Relaxed structures from a DFT study of these cases:
- an O vacancy near the interface of amorphous Al2O3 on amorphous InGaZnO4
- an O vacancy with added S near the interface of amorphous Al2O3 on amorphous InGaZnO4

They can include metastable forms and reference structures, such as a clean host or a free molecule. Learned potentials proposed many of the starting structures, and made any amorphous part.

A periodic cell (Al52Ga20In20O157SZn20, charge +3, net moment 1 μB), relaxed in r2SCAN:
270
Lattice="11 0 0 0 11 0 0 0 25.6374" pbc="T T T"
O 7.591 9.484 0.23
Ga 8.307 3.723 0.302
O 0.288 9.912 0.254
In 2.578 3.934 0.514
Zn 6.987 0.26 0.715
Zn 3.571 0.511 0.691
O 5.698 7.174 0.673
Ga 5.7 5.284 1.07
O 8.99 5.301 1.066
In 3.57 7.485 1.113
In 9.42 9.085 1.068
O 5.847 3.22 1.176
In 10.959 6.13 1.175
O 1.391 7.712 1.166
O 3.85 5.354 1.371
O 3.101 2.177 1.645
O 9.082 2.631 1.601
Zn 10.98 2.884 1.645
O 3.344 9.796 1.619
O 0.426 0.965 1.759
Zn 1.468 9.643 1.863
O 0.935 4.455 2.176
O 5.824 0.271 2.367
O 8.77 10.621 2.443
O 9.617 7.529 2.539
Ga 5.75 2.103 2.562
O 6.396 5.537 2.86
Zn 8.443 5.793 2.905
Ga 10.349 0.302 3.076
O 4.278 7.671 3.11
Ga 2.807 1.99 3.428
Zn 8.813 2.856 3.486
O 0.364 9.718 3.495
In 4.251 9.854 3.519
O 1.011 6.695 3.728
O 7.107 2.112 3.837
O 4.554 2.675 3.887
Zn 4.903 4.69 3.874
Ga 1.289 4.851 3.974
Ga 10.703 7.971 3.978
In 7.345 10.909 4.108
O 2.898 0.349 4.203
O 9.376 4.532 4.199
In 6.042 7.303 4.249
Zn 2.84 7.095 4.276
O 1.608 2.981 4.357
O 10.065 1.458 4.48
O 6.01 9.364 4.481
O 3.158 5.164 4.57
O 7.921 6.869 5.001
Zn 1.567 10.167 5.025
O 2.92 8.81 5.134
O 8.734 10.031 5.442
Ga 5.703 2.404 5.454
O 6.115 4.242 5.481
Zn 0.107 2.893 5.634
O 10.641 8.122 5.788
O 6.58 0.888 5.94
O 0.802 4.865 5.908
In 8.364 4.98 5.916
O 5.008 6.793 6.058
In 9.731 0.511 6.444
In 2.746 4.002 6.355
O 4.146 2.331 6.595
In 8.638 8.218 6.564
Zn 0.295 6.519 6.719
O 0.788 10.742 6.716
In 3.842 8.247 6.927
Zn 2.73 0.891 7.048
O 9.714 2.6 7.028
Zn 5.663 5.266 7.104
O 1.485 2.467 7.156
O 4.114 10.36 7.289
O 9.405 6.273 7.371
O 1.72 7.663 7.611
In 6.322 10.762 7.625
O 7.423 4.375 7.69
O 7.01 8.767 7.766
Ga 0.782 9.272 7.848
O 3.981 4.519 8.009
O 8.402 0.386 8.11
In 8.032 2.498 8.468
Ga 4.387 2.649 8.532
O 10.082 9.066 8.596
O 6.045 1.818 8.66
In 0.186 3.009 8.736
O 5.843 6.078 8.825
Zn 8.519 5.473 8.953
O 3.299 1.13 9.117
O 4.138 8.282 9.052
Ga 3.845 10.197 9.188
O 1.912 9.758 9.325
O 9.346 3.769 9.617
Zn 2.198 7.655 9.6
In 6.253 8.041 9.59
O 10.882 1.161 9.662
O 5.675 10.29 9.773
O 1.625 3.88 9.937
Ga 4.505 5.309 9.901
In 9.325 10.874 9.93
Zn 1.601 0.505 10.106
O 8.291 7.049 10.129
Ga 9.941 7.911 10.081
O 4.468 3.458 10.296
O 0.44 6.952 10.343
Zn 6.092 1.124 10.53
O 8.029 1.428 10.602
O 3.136 6.359 10.732
Ga 2.851 2.996 11.102
O 5.682 6.363 11.152
O 9.736 9.35 11.29
In 1.154 5.352 11.475
In 9.172 2.792 11.639
O 2.148 1.409 11.691
O 3.321 9.282 11.833
Zn 7.583 6.387 11.899
Ga 4.254 7.523 11.886
O 5.242 1.128 12.226
O 10.784 3.869 12.182
O 5.838 8.572 12.206
O 8.094 4.58 12.41
O 2.635 4.168 12.473
Zn 4.974 10.291 12.49
O 10.131 1.2 12.843
Ga 0.971 1.336 13.086
Ga 9.79 8.932 13.089
S 5.676 4.205 13.186
O 8.307 7.746 13.226
Ga 2.205 9.209 13.28
O 0.566 8.274 13.409
O 3.479 7.129 13.503
Ga 5.973 2.009 13.626
Zn 3.632 5.16 13.655
O 0.771 5.623 13.682
O 7.793 2.33 13.926
Al 0.086 4.052 13.908
Ga 6.731 8.514 13.862
O 1.514 10.813 13.944
Al 7.986 4.147 14.139
O 6.352 10.286 14.162
O 1.042 2.659 14.337
O 9.508 9.942 14.578
Al 0.685 7.006 14.677
In 9.336 1.07 14.834
O 9.599 3.982 14.883
O 3.104 9.214 14.985
O 7.522 5.595 15.092
O 5.368 1.549 15.346
O 5.77 7.636 15.288
Al 3.701 7.546 15.358
O 4.133 5.737 15.523
O 10.24 7.265 15.624
Al 6.236 0.022 15.742
Al 2.003 10.461 15.676
O 3.083 3.479 15.847
O 2.01 6.824 15.78
Al 5.868 5.767 15.857
Al 1.418 2.565 16.111
Al 8.693 6.524 16.107
Al 9.855 9.012 16.061
Al 2.462 5.109 16.239
O 7.892 0.347 16.28
O 2.297 1.051 16.288
O 10.572 1.926 16.425
Al 4.611 2.809 16.412
O 0.739 4.313 16.436
O 8.218 8.275 16.38
O 0.496 9.698 16.371
Al 9.903 3.627 16.728
O 5.83 4.11 16.673
O 5.561 9.813 16.828
Al 6.547 8.269 16.975
O 8.14 2.852 17.25
O 8.983 5.189 17.256
O 3.991 7.744 17.314
O 6.688 6.414 17.406
Al 7.32 4.357 17.623
O 2.751 10.185 17.637
Al 7.963 1.206 17.823
O 4.342 1.971 17.913
Al 4.232 9.377 17.893
O 2.607 5.274 17.979
Al 2.675 1.086 18.145
O 1.568 2.558 18.115
Al 0.999 9.612 18.082
Al 2.792 6.956 18.375
O 10.333 3.509 18.57
Al 1.151 4.325 18.568
O 1.39 7.98 18.591
O 10.197 9.104 18.553
O 6.535 0.579 18.667
Al 10.937 1.807 18.748
O 6.789 8.534 18.747
O 9.38 0.833 18.796
O 0.911 0.202 18.875
O 0.128 5.763 18.963
Al 7.229 6.814 19.192
Al 10.708 7.453 19.232
O 7.485 4.766 19.346
Al 9.461 5.039 19.276
O 8.975 6.858 19.425
Al 5.16 1.557 19.466
O 4.585 9.387 19.666
Al 9.506 10.307 19.68
Al 6.422 10.002 19.825
O 3.395 0.92 19.863
O 3.499 6.812 19.978
O 1.866 4.244 20.325
O 5.972 6.417 20.385
O 0.459 1.897 20.521
O 5.998 2.837 20.464
O 8.029 10.208 20.554
Al 1.002 0.185 20.762
Al 6.154 4.647 20.804
Al 4.875 7.794 20.801
O 5.6 0.388 20.892
O 2.15 9.794 20.882
O 9.759 4.659 21
Al 2.966 5.468 20.966
O 0.167 7.481 21.029
Al 3.827 10.554 20.962
O 10.506 10.278 21.096
Al 1.346 3.009 21.486
O 6.221 8.815 21.491
O 4.356 4.59 21.63
Al 6.592 1.677 21.835
Al 0.022 5.678 21.877
Al 1.775 8.283 21.853
O 1.76 6.35 22.012
O 3.637 8.218 22.082
O 8.26 2.318 22.248
Al 7.618 9.631 22.178
O 7.175 4.852 22.319
Al 8.812 4.128 22.413
O 2.722 2.437 22.496
O 1.019 0.445 22.57
O 0.546 4.029 22.667
O 3.905 10.943 22.778
Al 4.148 3.388 22.93
Al 10.626 10.233 22.913
O 7.013 0.114 23.05
O 9.088 9.064 23.008
O 5.619 2.423 23.138
O 9.793 5.954 23.118
Al 2.494 0.85 23.334
O 0.8 8.855 23.301
O 5.024 6.404 23.628
Al 6.589 5.755 23.737
Al 4.178 7.887 23.704
Al 9.276 7.458 23.81
Al 5.373 10.82 23.785
Al 8.688 1.671 23.871
O 10.003 0.512 24.196
O 9.333 3.518 24.173
O 7.579 7.166 24.222
Al 0.112 3.929 24.349
O 5.373 9.115 24.29
O 4.058 3.485 24.695
O 2.829 8.006 24.793
O 2.166 0.524 24.989
Al 5.712 2.644 25.031
O 6.709 4.595 25.106
Al 1.054 8.387 25.052
O 7.512 1.955 25.187
O 1.011 5.152 25.219
Al 6.571 8.221 25.246
O 5.214 0.814 25.254
O 10.282 7.664 25.253
O 0.593 2.569 25.352
Al 0.46 0.74 25.522

A periodic cell (Al52Ga20In20O157SZn20, charge +4), relaxed in r2SCAN:
270
Lattice="11 0 0 0 11 0 0 0 25.6374" pbc="T T T"
O 7.572 9.475 0.215
Ga 8.314 3.721 0.303
O 0.284 9.909 0.258
In 2.604 3.911 0.506
O 5.678 7.164 0.646
Zn 7.033 0.263 0.741
Zn 3.607 0.477 0.69
Ga 5.72 5.278 1.045
In 9.403 9.078 1.029
O 8.992 5.292 1.078
In 3.572 7.46 1.124
O 5.897 3.223 1.161
In 10.955 6.128 1.176
O 1.395 7.704 1.191
O 3.871 5.319 1.415
O 9.104 2.619 1.595
Zn 10.993 2.894 1.634
O 3.169 2.147 1.675
O 3.288 9.85 1.717
O 0.456 0.972 1.758
Zn 1.421 9.62 1.87
O 0.932 4.462 2.18
O 5.776 0.268 2.385
O 8.698 10.662 2.369
Ga 5.661 2.107 2.526
O 9.557 7.549 2.529
O 6.388 5.574 2.847
Zn 8.415 5.812 2.889
Ga 10.279 0.342 2.993
O 4.257 7.689 3.119
Ga 2.797 1.994 3.443
Zn 8.761 2.899 3.452
O 0.261 9.734 3.464
In 4.189 9.878 3.584
O 0.923 6.704 3.746
O 7.056 2.141 3.787
Zn 4.854 4.738 3.802
O 4.53 2.72 3.89
Ga 1.227 4.865 3.973
Ga 10.608 7.985 3.983
In 7.29 10.918 4.065
O 9.349 4.549 4.202
Zn 2.765 7.112 4.201
O 1.583 2.993 4.334
In 6.014 7.329 4.266
O 2.877 0.439 4.445
O 10.005 1.466 4.425
O 3.112 5.194 4.544
O 5.938 9.405 4.558
O 7.899 6.91 5.001
Zn 1.419 10.149 4.984
O 2.813 8.832 5.081
Ga 5.79 2.477 5.388
O 6.123 4.318 5.447
O 8.667 9.979 5.372
Zn 0.071 2.865 5.575
O 10.614 8.133 5.803
O 6.691 0.979 5.941
O 0.764 4.832 5.916
In 8.298 5.005 5.899
O 4.991 6.824 6.066
In 9.646 0.486 6.344
In 2.736 3.986 6.277
O 4.231 2.364 6.548
Zn 2.851 0.883 6.6
In 8.608 8.215 6.575
Zn 0.25 6.491 6.707
O 0.652 10.716 6.667
In 3.735 8.232 6.85
O 9.751 2.53 7.012
O 1.547 2.388 7.058
Zn 5.625 5.27 7.123
O 4.141 10.394 7.185
O 9.357 6.276 7.364
O 1.671 7.63 7.592
In 6.296 10.803 7.563
O 7.433 4.329 7.693
O 7.004 8.838 7.806
Ga 0.712 9.228 7.756
O 3.876 4.476 7.984
O 8.395 0.356 8.069
In 8.041 2.465 8.441
Ga 4.355 2.566 8.475
In 0.245 2.94 8.608
O 10.051 9.006 8.606
O 6.038 1.756 8.677
O 5.78 5.972 8.922
O 4.05 8.317 8.929
Zn 8.536 5.412 8.964
Ga 3.753 10.257 9.047
O 3.245 1.147 9.116
O 1.842 9.793 9.209
In 6.121 7.982 9.446
O 9.423 3.705 9.554
Zn 2.201 7.72 9.649
Ga 4.298 5.248 9.732
In 9.297 10.751 9.845
O 10.794 1.234 9.856
O 5.451 10.306 9.94
O 1.534 3.766 10.022
Zn 1.547 0.482 10.073
Ga 9.988 7.836 10.103
O 4.423 3.418 10.231
O 8.388 6.927 10.182
O 0.512 6.921 10.356
Zn 6.147 1.168 10.576
O 8.077 1.357 10.591
O 3.183 6.334 10.738
Ga 2.848 2.893 11.084
O 5.794 6.948 11.244
O 9.737 9.301 11.283
In 9.626 2.5 11.392
In 1.156 5.304 11.518
O 2.19 1.294 11.697
O 3.063 9.175 11.694
Zn 4.564 10.428 11.934
Zn 7.579 6.747 11.975
Ga 4.214 7.606 11.967
O 5.279 1.139 12.3
O 10.528 4.053 12.296
O 2.749 4.108 12.438
S 5.799 4.222 12.521
O 7.371 4.768 12.604
O 5.47 8.921 12.681
O 10.208 1.098 12.871
Ga 1.05 1.224 13.141
Ga 9.786 8.992 13.108
O 8.168 7.983 13.319
Ga 2.206 9.104 13.342
O 0.526 8.242 13.401
O 3.366 7.14 13.515
Zn 3.684 5.156 13.617
O 0.885 5.593 13.672
Ga 6.162 1.282 13.881
O 7.718 2.308 13.99
Al 0.1 4.073 14.015
O 1.57 10.735 13.996
Ga 6.628 8.816 14.075
Al 7.948 4.057 14.219
O 1.056 2.627 14.273
O 9.561 9.982 14.598
O 6.584 10.582 14.593
Al 0.673 6.982 14.667
In 9.366 1.074 14.884
O 9.553 4.01 14.869
O 3.118 9.182 15.037
O 7.426 5.529 15.112
O 4.156 5.718 15.433
Al 3.681 7.531 15.402
O 5.752 7.693 15.397
O 10.193 7.269 15.546
O 5.438 1.591 15.579
O 3.074 3.486 15.816
O 1.993 6.814 15.788
Al 2.033 10.422 15.751
Al 5.833 5.82 15.954
Al 1.418 2.559 16.079
Al 8.66 6.539 16.077
Al 9.847 9.031 16.073
O 0.697 4.323 16.167
Al 2.401 5.094 16.204
O 2.273 1.044 16.313
Al 6.348 0.22 16.382
O 10.59 1.972 16.412
O 8.213 8.288 16.4
O 0.496 9.671 16.411
O 8.158 0.32 16.476
Al 4.584 2.87 16.486
Al 9.937 3.693 16.716
O 5.798 4.166 16.752
O 5.557 9.772 17.003
Al 6.568 8.267 17.059
O 8.211 2.961 17.155
O 9.021 5.257 17.243
O 6.721 6.413 17.446
O 3.953 7.66 17.363
Al 7.347 4.421 17.617
O 2.744 10.167 17.649
Al 8.127 1.382 17.871
O 2.556 5.233 17.945
O 4.206 2.101 17.993
Al 4.175 9.29 17.959
O 1.548 2.613 18.105
Al 0.984 9.611 18.131
O 6.473 0.902 18.248
Al 2.642 1.105 18.174
Al 2.743 6.892 18.442
O 10.365 3.556 18.56
O 1.401 7.989 18.639
O 10.21 9.14 18.629
Al 1.197 4.327 18.73
Al 10.971 1.857 18.805
O 6.815 8.474 18.821
O 0.922 0.24 18.877
O 9.397 0.951 18.965
O 0.174 5.785 18.982
Al 7.26 6.762 19.25
Al 9.504 5.074 19.29
Al 5.169 1.568 19.411
O 7.525 4.755 19.353
O 8.992 6.855 19.448
Al 10.723 7.48 19.351
O 4.564 9.267 19.725
Al 9.502 10.345 19.723
O 3.413 0.85 19.867
O 3.477 6.728 20.038
Al 6.384 9.765 19.995
O 1.916 4.238 20.41
O 5.974 6.367 20.407
O 0.518 1.922 20.544
O 6.036 2.802 20.464
O 8.012 10.153 20.548
O 5.71 0.337 20.711
Al 1.004 0.192 20.786
Al 6.18 4.601 20.827
Al 4.844 7.692 20.87
O 2.092 9.754 20.876
Al 3.771 10.464 20.95
O 9.82 4.693 21
Al 2.982 5.452 21.135
O 0.15 7.477 21.08
O 10.469 10.377 21.149
O 6.244 8.739 21.548
Al 1.364 3.005 21.562
O 4.416 4.551 21.673
Al 6.653 1.641 21.807
Al 1.709 8.185 21.843
Al 0.092 5.76 21.891
O 3.62 8.255 22.087
O 1.853 6.286 22.212
Al 7.661 9.603 22.21
O 8.309 2.325 22.263
O 7.223 4.84 22.321
Al 8.896 4.172 22.427
O 2.748 2.435 22.544
O 1.06 0.447 22.59
O 0.508 4.001 22.693
O 3.961 10.957 22.725
Al 4.196 3.346 22.946
Al 10.657 10.238 22.936
O 7.006 0.089 22.998
O 5.653 2.362 23.13
O 9.807 5.919 23.144
O 9.117 9.066 23.051
Al 2.542 0.83 23.335
O 0.815 8.856 23.327
O 5.054 6.445 23.573
Al 6.607 5.76 23.711
Al 4.16 7.902 23.704
Al 9.3 7.44 23.808
Al 5.398 10.827 23.777
Al 8.756 1.717 23.886
O 10.047 0.533 24.22
O 9.365 3.517 24.224
O 7.594 7.168 24.215
O 5.362 9.127 24.288
Al 0.142 3.943 24.375
O 4.11 3.471 24.71
O 2.85 8.026 24.839
O 2.208 0.495 24.992
Al 5.756 2.62 25.021
O 6.725 4.605 25.09
Al 1.066 8.38 25.057
O 7.54 1.94 25.182
O 1.044 5.159 25.246
Al 6.559 8.214 25.221
O 5.242 0.8 25.264
O 10.297 7.646 25.264
O 0.669 2.579 25.368
Al 0.5 0.74 25.514

A periodic cell (Al52Ga20In20O157SZn20, charge +4), relaxed in r2SCAN:
270
Lattice="11 0 0 0 11 0 0 0 25.6374" pbc="T T T"
Ga 8.291 3.758 0.308
O 7.548 9.501 0.258
O 0.252 9.941 0.265
In 2.583 3.971 0.514
O 5.654 7.21 0.631
Zn 6.944 0.283 0.691
Zn 3.545 0.552 0.684
In 9.39 9.102 1.044
Ga 5.7 5.335 1.053
O 8.96 5.336 1.085
In 3.558 7.518 1.12
O 5.865 3.281 1.169
In 10.932 6.162 1.155
O 1.381 7.74 1.176
O 3.848 5.386 1.405
O 9.105 2.67 1.606
Zn 0.001 2.935 1.648
O 3.126 2.208 1.691
O 3.29 9.912 1.725
O 0.444 1.006 1.765
Zn 1.423 9.661 1.848
O 0.924 4.521 2.212
O 5.806 0.317 2.407
O 8.754 10.648 2.444
Ga 5.724 2.16 2.54
O 9.611 7.562 2.545
O 6.396 5.638 2.856
Zn 8.428 5.838 2.912
Ga 10.324 0.366 3.04
O 4.291 7.762 3.126
Ga 2.837 2.059 3.472
Zn 8.832 2.949 3.474
O 0.324 9.764 3.493
In 4.241 9.942 3.569
O 7.112 2.21 3.783
O 1.02 6.765 3.813
O 4.578 2.769 3.898
Zn 4.933 4.784 3.871
Ga 1.314 4.921 3.993
Ga 10.671 8.011 3.987
In 7.344 10.968 4.07
O 9.367 4.602 4.254
Zn 2.853 7.18 4.284
In 6.037 7.396 4.294
O 1.635 3.056 4.383
O 2.924 0.494 4.473
O 10.069 1.506 4.468
O 3.191 5.251 4.6
O 5.969 9.476 4.604
O 7.923 6.974 5.02
Zn 1.488 10.149 4.996
O 2.932 8.902 5.162
Ga 5.846 2.546 5.389
O 6.173 4.374 5.503
O 8.671 10.057 5.473
Zn 0.131 2.956 5.636
O 10.657 8.201 5.809
O 6.723 1.029 5.898
In 8.272 5.062 5.926
O 0.846 4.892 5.96
O 5.075 6.907 6.147
In 9.754 0.527 6.391
In 2.817 4.081 6.363
Zn 2.895 0.921 6.561
O 4.269 2.407 6.554
In 8.645 8.264 6.603
Zn 0.28 6.553 6.685
O 0.78 10.768 6.7
In 3.865 8.338 6.939
O 1.659 2.456 7.146
O 9.847 2.565 7.073
Zn 5.691 5.423 7.279
O 9.392 6.34 7.37
O 4.198 10.481 7.356
In 6.412 10.808 7.475
O 1.75 7.677 7.591
O 7.459 4.39 7.78
Ga 0.799 9.283 7.793
O 7.036 8.863 7.875
O 8.467 0.403 8.096
O 4.026 4.539 8.066
Ga 4.479 2.587 8.438
In 8.129 2.528 8.46
O 6.122 1.704 8.581
O 10.127 9.082 8.611
In 0.353 2.923 8.712
Zn 8.596 5.489 8.972
O 4.133 8.338 9.065
O 5.912 6.123 9.239
Ga 3.864 10.285 9.229
O 1.941 9.761 9.291
O 3.381 1.209 9.383
O 9.572 3.822 9.589
Zn 2.27 7.649 9.554
In 6.245 8.126 9.662
O 10.874 1.215 9.816
Ga 4.524 5.148 9.904
In 9.322 10.883 9.917
O 1.826 3.703 10.07
Ga 10.027 7.927 10.081
O 5.577 10.262 10.141
Zn 1.506 0.354 10.193
O 4.662 3.315 10.217
O 8.39 7.054 10.176
O 0.533 6.933 10.31
Zn 6.154 1.217 10.49
O 8.081 1.52 10.566
O 3.203 6.257 10.783
Ga 3.103 2.538 10.935
In 1.151 5.238 11.325
O 9.824 9.379 11.289
In 9.334 2.867 11.557
O 2.121 1.23 11.764
O 5.486 5.223 11.863
Zn 7.857 6.337 11.922
Ga 4.09 7.463 11.949
O 3.336 9.233 11.899
O 5.882 7.96 11.957
O 5.141 1.205 12.12
Zn 4.995 10.279 12.205
O 10.936 3.894 12.289
O 8.161 4.529 12.333
O 3.471 3.766 12.54
O 10.073 1.266 12.885
S 4.973 4.25 12.944
Ga 0.923 1.246 13.134
Ga 9.816 8.947 13.086
O 8.308 7.788 13.19
O 0.563 8.184 13.371
Ga 2.21 9.171 13.37
Ga 5.87 2.055 13.519
O 1.147 5.521 13.644
O 3.382 7.169 13.583
Ga 6.63 8.358 13.735
O 7.606 2.425 13.931
Zn 3.105 5.261 13.922
O 6.165 10.14 13.916
Al 8.078 4.146 14.026
O 1.415 10.722 14.012
Al 0.229 4.027 14.074
O 1.214 2.608 14.274
Al 0.687 6.934 14.646
O 9.521 9.95 14.565
In 9.236 1.081 14.829
O 9.613 3.929 14.803
O 7.388 5.533 14.913
O 3.087 9.211 15.057
O 5.241 1.516 15.21
O 5.729 7.605 15.231
O 10.155 7.157 15.459
Al 3.653 7.556 15.483
Al 6.087 10.941 15.536
O 4.066 5.761 15.635
O 1.944 6.813 15.825
Al 1.963 10.422 15.763
O 3.078 3.499 15.862
Al 5.809 5.74 15.858
Al 8.574 6.478 16.035
Al 9.856 8.932 15.996
O 7.722 0.314 16.133
Al 1.427 2.541 16.088
O 0.7 4.309 16.101
O 2.284 1.034 16.307
O 10.568 1.918 16.331
O 8.209 8.256 16.314
Al 4.576 2.75 16.408
Al 2.403 5.098 16.352
O 0.462 9.607 16.406
O 5.82 4.053 16.602
Al 9.874 3.594 16.681
O 5.489 9.78 16.719
Al 6.542 8.287 16.925
O 8.896 5.107 17.109
O 8.121 2.742 17.175
O 6.697 6.425 17.302
O 3.951 7.717 17.373
Al 7.311 4.231 17.585
O 2.711 10.154 17.642
Al 7.872 1.098 17.746
O 4.313 1.94 17.92
Al 4.215 9.37 17.901
O 1.525 2.612 18.072
O 2.515 5.248 18.059
Al 0.954 9.57 18.145
Al 2.623 1.072 18.176
O 10.289 3.499 18.509
Al 2.765 6.932 18.485
O 6.469 0.511 18.638
O 1.371 7.948 18.633
O 10.191 9.086 18.626
O 9.333 0.779 18.692
Al 10.879 1.796 18.722
O 6.743 8.532 18.687
O 0.89 0.231 18.834
Al 1.125 4.31 18.779
O 0.065 5.739 18.888
Al 7.189 6.8 19.127
O 7.459 4.713 19.278
Al 9.418 5.04 19.269
O 8.916 6.826 19.326
Al 10.675 7.428 19.326
Al 5.122 1.505 19.494
O 4.556 9.356 19.663
Al 9.466 10.305 19.685
Al 6.379 9.97 19.837
O 3.356 0.873 19.88
O 3.466 6.771 20.075
O 5.947 6.386 20.319
O 1.84 4.271 20.448
O 0.447 1.94 20.471
O 5.991 2.805 20.455
O 7.986 10.208 20.538
Al 0.97 0.215 20.751
Al 6.142 4.623 20.795
Al 4.866 7.759 20.831
O 2.042 9.773 20.849
O 5.577 0.358 20.902
O 9.77 4.709 20.977
O 0.102 7.46 21.045
Al 3.748 10.452 20.997
O 10.433 10.41 21.109
Al 2.945 5.486 21.161
O 6.234 8.775 21.467
Al 1.277 2.994 21.558
O 4.385 4.568 21.658
Al 6.605 1.671 21.834
Al 1.655 8.197 21.809
Al 0.064 5.784 21.879
O 3.619 8.36 22.042
O 1.834 6.322 22.244
Al 7.601 9.638 22.172
O 8.263 2.363 22.269
O 7.18 4.878 22.295
Al 8.86 4.21 22.426
O 2.688 2.473 22.542
O 0.998 0.512 22.552
O 0.428 4.002 22.687
O 3.871 10.975 22.786
Al 4.146 3.373 22.942
Al 10.602 10.272 22.902
O 7.002 0.128 23.038
O 9.069 9.1 23.02
O 5.606 2.394 23.147
O 9.768 5.943 23.129
Al 2.468 0.871 23.341
O 0.774 8.9 23.302
O 5.023 6.509 23.525
Al 6.565 5.801 23.69
Al 4.136 7.975 23.667
Al 9.27 7.477 23.783
Al 5.355 10.885 23.768
Al 8.695 1.73 23.886
O 10.003 0.559 24.215
O 9.312 3.548 24.235
O 7.567 7.198 24.208
O 5.357 9.177 24.271
Al 0.091 3.962 24.376
O 4.065 3.512 24.709
O 2.833 8.095 24.822
O 2.14 0.534 24.997
Al 5.72 2.684 25.028
Al 1.042 8.426 25.033
O 6.68 4.643 25.077
O 7.499 1.979 25.202
O 1.006 5.176 25.243
O 10.27 7.682 25.246
Al 6.543 8.255 25.207
O 5.2 0.847 25.275
O 0.615 2.607 25.376
Al 0.439 0.774 25.521
